Relaxed structures from a DFT study of these cases:
- the N-N pair (interstitial N) in Al (Fm-3m); 108-site supercell
- interstitial N in Al (Fm-3m); 108-site supercell

They can include metastable forms, forms that only their symmetry keeps from distorting, and reference structures, such as a clean host or a free molecule. Many lattices were held, and may come from another functional. Learned potentials proposed many of the starting structures, and made any amorphous part.

A supercell with interstitial N and interstitial N (108 Al and 2 N atoms), relaxed in r2SCAN with forces of up to 0.15 eV/Å left:
110
Lattice="0 0 11.9621 11.9621 0 0 0 11.9621 0" pbc="T T T"
Al 7.99 0 0.016
Al 11.947 0 0.016
Al 1.981 2.006 0.042
Al 5.992 2.004 0.021
Al 9.967 1.997 0.007
Al 3.987 4.003 0.016
Al 7.98 3.993 0.008
Al 11.956 3.993 0.007
Al 1.99 5.982 0.007
Al 5.984 5.98 0.007
Al 3.987 7.959 0.016
Al 7.981 7.969 0.007
Al 11.957 7.969 0.008
Al 1.983 9.958 0.021
Al 5.994 9.956 0.042
Al 9.97 9.965 0.007
Al 3.987 0 0.084
Al 5.991 0.006 2.01
Al 9.968 0 1.997
Al 3.993 2.004 2.01
Al 7.981 2.001 1.998
Al 11.959 1.994 1.996
Al 1.994 3.99 1.996
Al 5.988 3.994 1.998
Al 9.969 3.986 1.992
Al 0.001 5.98 1.992
Al 3.987 5.981 1.997
Al 7.973 5.982 1.992
Al 1.987 7.968 1.998
Al 5.981 7.972 1.996
Al 9.968 7.976 1.992
Al 3.981 9.959 2.01
Al 7.978 9.969 1.996
Al 11.956 9.961 1.998
Al 1.984 11.956 2.01
Al 3.987 0 3.967
Al 11.954 0.004 3.982
Al 1.983 2.004 3.971
Al 5.985 1.998 3.981
Al 9.966 1.995 3.985
Al 3.984 3.996 3.982
Al 7.973 3.986 3.989
Al 11.96 3.99 3.986
Al 1.992 5.983 3.985
Al 5.983 5.979 3.985
Al 9.968 5.981 3.987
Al 0.002 7.976 3.989
Al 3.991 7.966 3.982
Al 7.977 7.973 3.986
Al 1.99 9.964 3.981
Al 5.991 9.958 3.971
Al 9.97 9.967 3.985
Al 7.983 11.958 3.982
Al 6.007 0.005 5.931
Al 3.992 2.019 5.931
Al 3.983 9.943 5.931
Al 1.968 11.958 5.931
Al 9.968 0 5.975
Al 7.986 1.998 5.969
Al 11.95 1.997 5.967
Al 1.991 4 5.967
Al 5.986 3.998 5.969
Al 9.967 3.99 5.98
Al 3.987 5.981 5.975
Al 7.977 5.98 5.98
Al 11.96 5.982 5.98
Al 1.989 7.964 5.969
Al 5.984 7.962 5.967
Al 9.97 7.973 5.98
Al 7.987 9.966 5.967
Al 11.951 9.964 5.969
Al 3.987 0 7.803
Al 6.035 2.048 7.945
Al 1.917 2.07 7.916
Al 1.939 9.914 7.945
Al 6.057 9.892 7.916
Al 8.018 0.004 7.964
Al 9.959 2.001 7.97
Al 3.991 4.03 7.964
Al 7.985 3.997 7.977
Al 11.948 4.001 7.974
Al 1.986 5.99 7.97
Al 5.989 5.972 7.97
Al 9.968 5.981 7.971
Al 3.983 7.932 7.964
Al 7.989 7.961 7.974
Al 11.952 7.965 7.977
Al 9.978 9.961 7.97
Al 11.919 11.958 7.964
N 2.985 1.003 8.985
N 4.99 10.959 8.985
Al 9.968 0 9.978
Al 6.074 0.058 10.042
Al 7.998 2.013 9.975
Al 11.919 2.008 9.982
Al 4.046 2.087 10.042
Al 1.98 4.031 9.982
Al 6.001 4.011 9.975
Al 9.971 3.993 9.972
Al 3.987 5.981 9.978
Al 7.98 5.983 9.972
Al 11.957 5.979 9.972
Al 5.995 7.932 9.982
Al 1.974 7.952 9.975
Al 9.966 7.97 9.972
Al 3.929 9.875 10.042
Al 11.939 9.949 9.975
Al 8.018 9.954 9.982
Al 1.9 11.904 10.042
Al 9.968 5.981 11.959

A supercell with interstitial N and interstitial N (108 Al and 2 N atoms), relaxed in r2SCAN with forces of up to 0.14 eV/Å left:
110
Lattice="0 0 11.9621 11.9621 0 0 0 11.9621 0" pbc="T T T"
Al 7.968 0.002 0.008
Al 11.931 0.003 0.04
Al 1.982 1.999 0.031
Al 9.956 1.998 0.005
Al 7.97 3.987 -0.001
Al 11.954 3.993 0.005
Al 1.996 5.974 0.008
Al 5.98 5.977 -0.001
Al 9.97 5.981 -0.001
Al 3.991 7.962 0.005
Al 7.975 7.976 -0.001
Al 11.958 7.97 0.013
Al 1.997 9.937 0.04
Al 5.986 9.961 0.005
Al 9.963 9.964 0.013
Al 3.992 11.95 0.031
Al 1.994 0 1.994
Al 5.989 0.002 1.987
Al 3.994 2 1.991
Al 7.973 1.996 1.992
Al 11.957 1.999 1.994
Al 1.996 3.995 1.987
Al 5.98 3.987 1.989
Al 9.97 3.986 1.994
Al 3.99 5.979 1.992
Al 7.975 5.981 1.994
Al 11.959 5.983 1.995
Al 1.992 7.967 2.001
Al 5.98 7.976 1.994
Al 9.969 7.975 1.998
Al 3.992 9.963 1.994
Al 7.977 9.966 1.995
Al 11.955 9.962 1.996
Al 9.961 11.96 2.001
Al 1.99 2.025 3.948
Al 4.019 11.959 3.948
Al 11.957 0.012 3.957
Al 5.986 1.998 3.975
Al 9.963 2.002 3.982
Al 3.991 3.992 3.975
Al 7.975 3.986 3.989
Al 11.958 4 3.982
Al 1.992 5.988 3.98
Al 5.98 5.981 3.989
Al 9.969 5.985 3.988
Al 0.003 7.979 3.991
Al 3.995 7.969 3.982
Al 7.979 7.975 3.988
Al 2.006 9.963 3.957
Al 5.994 9.964 3.982
Al 9.972 9.971 3.991
Al 7.982 11.96 3.98
Al 2.063 0.07 5.845
Al 6.021 0.003 5.95
Al 4.004 2.01 5.937
Al 1.997 4.027 5.95
Al 9.938 0.012 5.976
Al 7.975 1.999 5.976
Al 11.946 2.038 5.964
Al 5.986 3.993 5.973
Al 9.963 4 5.977
Al 3.992 5.981 5.976
Al 7.977 5.983 5.978
Al 11.955 5.984 5.974
Al 2.006 7.944 5.976
Al 5.994 7.97 5.977
Al 9.972 7.979 5.984
Al 4.032 9.952 5.964
Al 7.977 9.962 5.974
Al 11.948 9.955 5.967
N 1.071 11.04 7.052
Al 1.924 2.129 7.905
Al 4.123 11.892 7.905
Al 7.975 0 7.975
Al 11.827 0.07 8.044
Al 6.012 1.999 7.963
Al 9.929 2.025 7.972
Al 3.992 4.018 7.963
Al 7.968 3.995 7.977
Al 11.931 4.027 7.978
Al 1.994 5.981 7.975
Al 5.989 5.974 7.977
Al 9.961 5.988 7.973
Al 4.019 7.935 7.972
Al 11.957 7.944 7.987
Al 7.982 7.967 7.973
Al 2.063 9.833 8.044
Al 6.021 9.937 7.978
Al 9.938 9.963 7.987
N 2.916 0.922 8.897
Al 4.001 2.007 9.982
Al 7.972 2 9.975
Al 11.918 2.01 9.985
Al 1.982 4.018 9.973
Al 5.977 3.984 9.966
Al 9.956 3.992 9.972
Al 3.994 5.979 9.975
Al 7.973 5.979 9.971
Al 11.957 5.981 9.973
Al 1.99 7.935 10
Al 5.986 7.962 9.972
Al 9.963 7.969 9.976
Al 4.004 9.924 9.985
Al 7.975 9.963 9.973
Al 11.946 9.952 10.013
Al 6.012 11.95 9.973
Al 9.929 11.959 10
Al 1.924 11.892 10.104
Al 5.977 1.991 11.958
Al 3.985 3.984 11.958

A supercell with interstitial N and interstitial N (108 Al and 2 N atoms), relaxed in r2SCAN with forces of up to 0.16 eV/Å left:
110
Lattice="0 0 11.9621 11.9621 0 0 0 11.9621 0" pbc="T T T"
Al 7.968 0.001 0.006
Al 9.953 1.994 0.01
Al 3.99 4.001 0.038
Al 7.968 3.986 0.006
Al 11.917 3.99 0.046
Al 1.993 6.005 0.025
Al 5.988 5.988 0.007
Al 9.958 5.984 0.007
Al 3.986 7.975 0.008
Al 11.953 7.975 0.009
Al 1.993 9.944 0.025
Al 5.988 9.962 0.007
Al 9.958 9.966 0.007
Al 3.99 11.948 0.038
Al 11.917 11.96 0.046
Al 1.977 1.994 0.073
Al 5.987 0.001 1.987
Al 9.957 0.002 2.005
Al 3.995 1.994 2.012
Al 7.966 1.994 1.985
Al 11.952 1.994 2.009
Al 1.986 3.998 2.013
Al 5.987 3.986 1.987
Al 9.957 3.985 2.005
Al 3.989 5.983 1.995
Al 7.972 5.981 1.991
Al 11.956 5.984 2.004
Al 1.986 7.975 2.007
Al 5.977 7.975 1.985
Al 9.966 7.975 1.996
Al 3.989 9.967 1.995
Al 7.972 9.969 1.991
Al 11.956 9.966 2.004
Al 1.986 11.952 2.013
Al 7.986 0.002 3.976
Al 11.956 0.001 3.994
Al 1.986 1.994 3.969
Al 5.991 1.994 3.972
Al 9.977 1.994 3.996
Al 3.996 3.998 3.968
Al 7.986 3.985 3.976
Al 11.956 3.986 3.994
Al 1.992 5.983 3.986
Al 5.988 5.984 3.977
Al 9.971 5.981 3.99
Al 0.004 7.975 3.996
Al 3.995 7.975 3.974
Al 7.977 7.975 3.985
Al 1.992 9.967 3.986
Al 5.988 9.966 3.977
Al 9.971 9.969 3.99
Al 3.996 11.952 3.968
Al 4.004 1.994 5.908
Al 1.991 4.001 5.943
Al 6.027 3.99 5.935
Al 1.991 11.948 5.943
Al 6.027 11.96 5.935
Al 9.975 0.001 5.975
Al 0.026 1.994 6.007
Al 7.99 1.994 5.971
Al 9.975 3.986 5.975
Al 3.988 6.005 5.956
Al 7.985 5.984 5.975
Al 11.955 5.988 5.974
Al 1.995 7.975 5.973
Al 5.99 7.975 5.972
Al 9.977 7.975 5.985
Al 3.988 9.944 5.956
Al 7.985 9.966 5.975
Al 11.955 9.962 5.974
Al 4.132 4.086 7.83
Al 4.132 11.863 7.83
Al 2.002 1.994 7.983
Al 6.054 1.994 7.959
Al 9.951 1.994 7.967
Al 7.994 3.998 7.967
Al 11.924 4.001 7.972
Al 1.971 6.033 7.952
Al 6.006 6.005 7.974
Al 9.967 5.983 7.973
Al 4.002 7.975 7.96
Al 7.988 7.975 7.967
Al 11.954 7.975 7.976
Al 1.971 9.916 7.952
Al 6.006 9.944 7.974
Al 9.967 9.967 7.973
Al 11.924 11.948 7.972
Al 7.994 11.952 7.967
N 2.991 0.72 8.972
N 2.991 3.268 8.972
Al 3.979 1.994 9.96
Al 7.993 1.994 9.976
Al 11.889 1.994 9.985
Al 6.019 4.001 9.971
Al 9.949 3.998 9.977
Al 4.01 6.033 9.991
Al 7.976 5.983 9.97
Al 11.937 6.005 9.969
Al 1.979 7.975 9.983
Al 5.989 7.975 9.967
Al 9.956 7.975 9.976
Al 4.01 9.916 9.991
Al 11.937 9.944 9.969
Al 7.976 9.967 9.97
Al 6.019 11.948 9.971
Al 9.949 11.952 9.977
Al 1.849 4.086 10.113
Al 1.849 11.863 10.113
Al 5.955 1.994 11.936
Al 7.966 7.975 11.959
